Relaxed structures: Nb4WGe3

One point defect at a time was put into Nb4WGe3: Ge vacancy (next to 2 Ge and 8 Nb); Ge vacancy (next to 8 Nb and 2 W); W vacancy. The perfect cell has 32 atoms. Its lattice was held, and the atoms relaxed.

Nb4WGe3 (C2/c), relaxed in r2SCAN:
{"group": "C2/c", "cell": {"a": 11.324, "b": 10.101, "c": 5.119, "beta": 116.88}, "sites": [["Ge", "4e", 0, 0, 0.25], ["Ge", "8f", 0.1643, 0.3357, 0.1643], ["Nb", "8f", 0.0764, 0.2248, 0.5764], ["Nb", "8f", 0.2249, 0.0764, 0.2248], ["W", "4e", 0, 0.4999, 0.75]]}

Nb4WGe3 (C2/c), relaxed in PBEsol:
{"group": "C2/c", "cell": {"a": 11.252, "b": 10.034, "c": 5.092, "beta": 116.91}, "sites": [["Ge", "4e", 0, 0, 0.25], ["Ge", "8f", 0.1648, 0.3352, 0.1649], ["Nb", "8f", 0.0763, 0.225, 0.5763], ["Nb", "8f", 0.225, 0.0763, 0.225], ["W", "4e", 0, 0.4999, 0.75]]}

A neutral Ge vacancy (next to 2 Ge and 8 Nb) in Nb4WGe3 (C2/c), 32-atom cell, relaxed in r2SCAN:
{"group": "C2", "cell": {"a": 11.324, "b": 10.101, "c": 10.238, "beta": 116.88}, "sites": [["Ge", "2b", 0, 0.9996, 0.5], ["Ge", "4c", 0.0005, 0, 0.2349], ["Ge", "4c", 0.1625, 0.6625, 0.956], ["Ge", "4c", 0.1631, 0.3366, 0.7072], ["Ge", "4c", 0.1642, 0.3365, 0.2065], ["Ge", "4c", 0.1649, 0.6643, 0.4577], ["Nb", "4c", 0.0756, 0.7762, 0.6628], ["Nb", "4c", 0.0763, 0.2232, 0.4137], ["Nb", "4c", 0.0764, 0.2237, 0.9178], ["Nb", "4c", 0.0769, 0.7771, 0.1577], ["Nb", "4c", 0.2225, 0.0768, 0.7363], ["Nb", "4c", 0.2233, 0.923, 0.9905], ["Nb", "4c", 0.2234, 0.9238, 0.4877], ["Nb", "4c", 0.2241, 0.0764, 0.2314], ["W", "2a", 0, 0.4992, 0], ["W", "2b", 0, 0.5008, 0.5], ["W", "4c", 0.001, 0.5, 0.2506]]}

A neutral Ge vacancy (next to 2 Ge and 8 Nb) in Nb4WGe3 (C2/c), 32-atom cell, relaxed in PBEsol:
{"group": "C2", "cell": {"a": 11.252, "b": 10.034, "c": 10.185, "beta": 116.91}, "sites": [["Ge", "2b", 0, 0.9997, 0.5], ["Ge", "4c", 0.0006, 0.0001, 0.2342], ["Ge", "4c", 0.1631, 0.663, 0.9563], ["Ge", "4c", 0.1636, 0.3362, 0.7073], ["Ge", "4c", 0.1648, 0.3359, 0.207], ["Ge", "4c", 0.1654, 0.6647, 0.458], ["Nb", "4c", 0.0754, 0.7763, 0.6632], ["Nb", "4c", 0.0762, 0.2232, 0.4131], ["Nb", "4c", 0.0763, 0.224, 0.9178], ["Nb", "4c", 0.077, 0.7767, 0.1578], ["Nb", "4c", 0.2225, 0.0767, 0.7367], ["Nb", "4c", 0.2234, 0.923, 0.9906], ["Nb", "4c", 0.2234, 0.9239, 0.4872], ["Nb", "4c", 0.2244, 0.0764, 0.2317], ["W", "2a", 0, 0.4991, 0], ["W", "2b", 0, 0.5007, 0.5], ["W", "4c", 0.0012, 0.5, 0.2507]]}

A neutral Ge vacancy (next to 8 Nb and 2 W) in Nb4WGe3 (C2/c), 32-atom cell, relaxed in r2SCAN:
31
Lattice="5.0505 5.0505 -2.5595 -5.0505 5.0505 2.5595 0 0 10.2381" pbc="T T T"
Ge 1.708 3.401 0.005
Nb 2.794 5.828 -0.041
Nb 0.784 7.819 -0.03
Ge 5.015 5.018 1.278
W 0.063 5.095 1.303
Ge 0.008 10.061 1.279
Nb 0.779 2.238 2.55
Ge -1.632 3.41 2.618
Nb 2.654 4.382 2.562
Nb -2.781 5.835 2.555
Nb -0.652 7.702 2.556
W 0.063 5.128 3.814
Ge 5.01 5.053 3.84
Nb -0.832 2.26 5.121
Ge 1.623 3.382 5.116
Nb -2.768 4.27 5.127
Nb 2.767 5.81 5.149
Ge -1.66 6.743 5.113
Nb 0.763 7.843 5.161
W -0.01 5.063 6.394
Ge -1.679 3.381 7.624
Nb 0.765 2.271 7.686
Nb 2.787 4.271 7.677
Nb -2.808 5.814 7.684
Ge 1.65 6.699 7.686
Nb -0.788 7.838 7.678
W -0.003 5.03 8.961
Ge 0.001 10.096 8.959
Nb -0.752 2.273 10.236
Nb -2.784 4.281 10.231
Ge -1.648 6.703 10.238

A neutral Ge vacancy (next to 8 Nb and 2 W) in Nb4WGe3 (C2/c), 32-atom cell, relaxed in PBEsol:
31
Lattice="5.017 5.017 -2.5462 -5.017 5.017 2.5462 0 0 10.1846" pbc="T T T"
Ge 1.704 3.375 0.005
Nb 2.776 5.794 -0.033
Nb 0.781 7.771 -0.026
Ge 4.982 4.985 1.272
W 0.068 5.067 1.295
Ge 0.006 9.998 1.272
Nb 0.773 2.228 2.54
Nb -2.759 5.795 2.542
Nb -0.656 7.659 2.542
Ge -1.622 3.388 2.593
Nb 2.644 4.342 2.551
Ge 4.978 5.017 3.819
W 0.064 5.097 3.794
Nb -0.835 2.24 5.094
Ge 1.612 3.352 5.089
Nb -2.758 4.23 5.1
Nb 2.746 5.772 5.117
Ge -1.656 6.696 5.087
Nb 0.76 7.787 5.127
W -0.009 5.03 6.362
Nb 0.76 2.257 7.644
Ge -1.667 3.357 7.595
Nb 2.765 4.244 7.636
Nb -2.787 5.774 7.643
Ge 1.646 6.663 7.644
Nb -0.784 7.782 7.639
W 0.001 5 8.916
Ge 0 10.031 8.912
Nb -0.745 2.26 10.182
Nb -2.764 4.254 10.179
Ge -1.642 6.664 10.185

A neutral W vacancy in Nb4WGe3 (C2/c), 32-atom cell, relaxed in r2SCAN:
{"group": "C2", "cell": {"a": 11.324, "b": 10.101, "c": 10.238, "beta": 116.88}, "sites": [["Ge", "2a", 0, 0.0004, 0], ["Ge", "2b", 0, 0.9989, 0.5], ["Ge", "4c", 0.0012, 0.0002, 0.2509], ["Ge", "4c", 0.1538, 0.3449, 0.1902], ["Ge", "4c", 0.1539, 0.6522, 0.9623], ["Ge", "4c", 0.1622, 0.3392, 0.7078], ["Ge", "4c", 0.1625, 0.6639, 0.4578], ["Nb", "4c", 0.0772, 0.2234, 0.4137], ["Nb", "4c", 0.0784, 0.7787, 0.1669], ["Nb", "4c", 0.0795, 0.7765, 0.6668], ["Nb", "4c", 0.0807, 0.2205, 0.9121], ["Nb", "4c", 0.2201, 0.9183, 0.987], ["Nb", "4c", 0.221, 0.0783, 0.7327], ["Nb", "4c", 0.223, 0.0799, 0.2346], ["Nb", "4c", 0.2236, 0.9236, 0.4878], ["W", "2b", 0, 0.4997, 0.5], ["W", "4c", 0.0018, 0.5008, 0.2455]]}

A neutral W vacancy in Nb4WGe3 (C2/c), 32-atom cell, relaxed in PBEsol:
{"group": "C2", "cell": {"a": 11.252, "b": 10.034, "c": 10.185, "beta": 116.91}, "sites": [["Ge", "2a", 0, 0.0005, 0], ["Ge", "2b", 0, 0.9989, 0.5], ["Ge", "4c", 0.0012, 0.0002, 0.251], ["Ge", "4c", 0.1538, 0.3448, 0.1885], ["Ge", "4c", 0.1539, 0.652, 0.9643], ["Ge", "4c", 0.1625, 0.339, 0.7077], ["Ge", "4c", 0.1627, 0.6644, 0.4577], ["Nb", "4c", 0.0771, 0.2238, 0.4135], ["Nb", "4c", 0.0784, 0.7785, 0.1669], ["Nb", "4c", 0.0797, 0.7764, 0.6667], ["Nb", "4c", 0.0811, 0.2206, 0.9123], ["Nb", "4c", 0.2202, 0.9181, 0.9871], ["Nb", "4c", 0.2213, 0.0784, 0.7328], ["Nb", "4c", 0.2231, 0.0799, 0.2348], ["Nb", "4c", 0.2242, 0.9237, 0.4882], ["W", "2b", 0, 0.5001, 0.5], ["W", "4c", 0.0016, 0.5006, 0.2451]]}
